Relaxed crystal structures

BaAu11Zn (C2/m), relaxed in r2SCAN:
{"group": "C2/m", "cell": {"a": 5.509, "b": 13.128, "c": 7.328, "beta": 107.4}, "sites": [["Ba", "2a", 0, 0, 0], ["Au", "2c", 0, 0, 0.5], ["Au", "4e", 0.25, 0.25, 0], ["Au", "8j", 0.0866, 0.3907, 0.2342], ["Au", "8j", 0.1417, 0.1789, 0.3498], ["Zn", "2d", 0, 0.5, 0.5]]}

Ba4ZnSi3 (Pmm2), relaxed in r2SCAN:
{"group": "Pmm2", "cell": {"a": 4.288, "b": 4.94, "c": 12.46}, "sites": [["Ba", "1a", 0, 0, 0], ["Ba", "1b", 0, 0.5, 0.4811], ["Ba", "1c", 0.5, 0, 0.2704], ["Ba", "1d", 0.5, 0.5, 0.7689], ["Zn", "1a", 0, 0, 0.6728], ["Si", "1b", 0, 0.5, 0.1887], ["Si", "1c", 0.5, 0, 0.5669], ["Si", "1d", 0.5, 0.5, 0.0795]]}

Ba4AuSi3 (Pmm2), relaxed in r2SCAN:
{"group": "Pmm2", "cell": {"a": 4.427, "b": 5.028, "c": 11.717}, "sites": [["Ba", "1a", 0, 0, 0], ["Ba", "1b", 0, 0.5, 0.4947], ["Ba", "1c", 0.5, 0, 0.2802], ["Ba", "1d", 0.5, 0.5, 0.7798], ["Au", "1a", 0, 0, 0.6869], ["Si", "1b", 0, 0.5, 0.1966], ["Si", "1c", 0.5, 0, 0.59], ["Si", "1d", 0.5, 0.5, 0.0821]]}

Ca2Au4Zn3 (Cmce), relaxed in r2SCAN:
{"group": "Cmce", "cell": {"a": 5.773, "b": 15.435, "c": 7.809}, "sites": [["Ca", "8f", 0, 0.1114, 0.4106], ["Au", "8e", 0.25, 0.4448, 0.25], ["Au", "8f", 0, 0.1839, 0.0259], ["Zn", "4a", 0, 0, 0], ["Zn", "8e", 0.25, 0.2727, 0.25]]}

Ca2Au4Zn3 (Cmcm), relaxed in r2SCAN:
{"group": "Cmcm", "cell": {"a": 9.197, "b": 5.425, "c": 13.513}, "sites": [["Ca", "8f", 0, 0.1789, 0.1073], ["Au", "16h", 0.3341, 0.1684, 0.084], ["Zn", "4c", 0, 0.6662, 0.25], ["Zn", "8g", 0.2527, 0.4138, 0.25]]}

Na2Au4Zn3 (Cmcm), relaxed in r2SCAN:
{"group": "Cmcm", "cell": {"a": 9.118, "b": 5.455, "c": 13.069}, "sites": [["Na", "8f", 0, 0.1572, 0.1026], ["Au", "16h", 0.3303, 0.1519, 0.086], ["Zn", "4c", 0, 0.6567, 0.25], ["Zn", "8g", 0.2521, 0.4027, 0.25]]}

Ba3Ag4Au4 (Immm), relaxed in r2SCAN:
{"group": "Immm", "cell": {"a": 4.398, "b": 4.66, "c": 29.018}, "sites": [["Ba", "2a", 0, 0, 0], ["Ba", "4j", 0.5, 0, 0.3499], ["Ag", "4i", 0, 0, 0.252], ["Ag", "4j", 0.5, 0, 0.0986], ["Au", "4i", 0, 0, 0.4518], ["Au", "4j", 0.5, 0, 0.1927]]}

Ba3Ag4Au4 (Immm), relaxed in r2SCAN:
{"group": "Immm", "cell": {"a": 15.71, "b": 7.72, "c": 4.695}, "sites": [["Ba", "2d", 0.5, 0, 0.5], ["Ba", "4e", 0.1338, 0, 0], ["Ag", "8n", 0.3295, 0.1866, 0], ["Au", "4f", 0.2155, 0.5, 0], ["Au", "4h", 0, 0.1868, 0.5]]}

Ba6IrAu (C2/m), relaxed in r2SCAN:
{"group": "C2/m", "cell": {"a": 7.905, "b": 13.897, "c": 7.89, "beta": 107.23}, "sites": [["Ba", "4i", 0.2463, 0, 0.7667], ["Ba", "8j", 0.229, 0.1526, 0.24], ["Ir", "2a", 0, 0, 0], ["Au", "2d", 0, 0.5, 0.5]]}

Ba6IrAu (P21/m), no spin, relaxed in r2SCAN:
{"group": "P2_1/m", "cell": {"a": 8.328, "b": 11.627, "c": 7.549, "beta": 90.27}, "sites": [["Ba", "2e", 0.0503, 0.25, 0.8027], ["Ba", "2e", 0.5724, 0.25, 0.6524], ["Ba", "4f", 0.1547, 0.0811, 0.3154], ["Ba", "4f", 0.6748, 0.0806, 0.1929], ["Ir", "2e", 0.8843, 0.25, 0.4378], ["Au", "2e", 0.3823, 0.25, 0.0472]]}
